Relaxed point defects in Rh2As (Pnma)

Each is one defect in a periodic cell, named by the atoms that it adds and removes. Nearby atoms may have rearranged, and its site needn't be the most stable one. Unless it was free, the lattice is the bulk crystal's, which may come from another functional.

One interstitial B atom (As24BRh48), relaxed in PBEsol with the lattice free:
73
Lattice="-5.8439 0 7.3147 0.1354 0.0001 14.7388 0 11.7673 0" pbc="T T T"
Rh -0.128 8.829 1.092
Rh -0.862 2.945 3.156
Rh -0.874 6.833 3.213
Rh -0.874 10.824 3.213
As -1.452 8.829 4.442
As -1.57 1.007 4.547
As -1.57 4.883 4.547
Rh -3.13 2.945 5
Rh -3.189 6.859 4.969
Rh -3.189 10.798 4.969
Rh -0.063 6.908 6.07
Rh -0.063 10.749 6.07
Rh -0.156 2.945 6.201
As -4.408 8.829 6.356
As -4.414 0.952 6.499
As -4.414 4.938 6.499
Rh -2.004 8.829 6.717
Rh -2.04 0.922 6.866
Rh -2.04 4.968 6.866
Rh -3.746 2.945 7.889
Rh -3.726 7.003 7.979
Rh -3.726 10.654 7.979
As -1.28 6.881 8.215
As -1.28 10.776 8.215
As -1.378 2.945 8.27
Rh -5.635 0.945 8.586
Rh -5.635 4.945 8.586
B -4.168 8.829 9.133
Rh -2.293 8.829 9.635
Rh -2.618 1.002 9.77
Rh -2.618 4.888 9.77
As -4.285 2.945 10.188
As -4.332 6.605 10.226
As -4.332 11.052 10.226
Rh -0.749 2.945 10.584
Rh -0.72 6.822 10.575
Rh -0.72 10.835 10.575
Rh -4.83 8.829 11.186
Rh -5.022 1.078 11.613
Rh -5.022 4.812 11.613
As -1.428 0.989 11.913
As -1.428 4.901 11.913
As -1.395 8.829 11.872
Rh -3.061 2.945 12.335
Rh -3.11 6.828 12.291
Rh -3.11 10.829 12.291
Rh -0.01 2.945 13.51
Rh -0.023 6.89 13.501
Rh -0.023 10.767 13.501
As -4.412 8.829 13.695
As -4.366 1.007 13.89
As -4.366 4.883 13.89
Rh -2.082 8.829 14.078
Rh -1.958 1.004 14.204
Rh -1.958 4.886 14.204
Rh -3.693 6.849 15.221
Rh -3.693 10.809 15.221
Rh -3.684 2.945 15.26
As -1.277 2.945 15.592
As -1.334 6.804 15.588
As -1.334 10.853 15.588
Rh -5.528 8.829 15.89
Rh -5.611 0.997 15.987
Rh -5.611 4.893 15.987
Rh -2.595 0.989 17.122
Rh -2.595 4.901 17.122
Rh -2.578 8.829 17.061
As -4.18 6.845 17.535
As -4.18 10.813 17.535
As -4.197 2.945 17.573
Rh -4.859 8.829 18.796
Rh -4.87 1.004 18.921
Rh -4.87 4.886 18.921
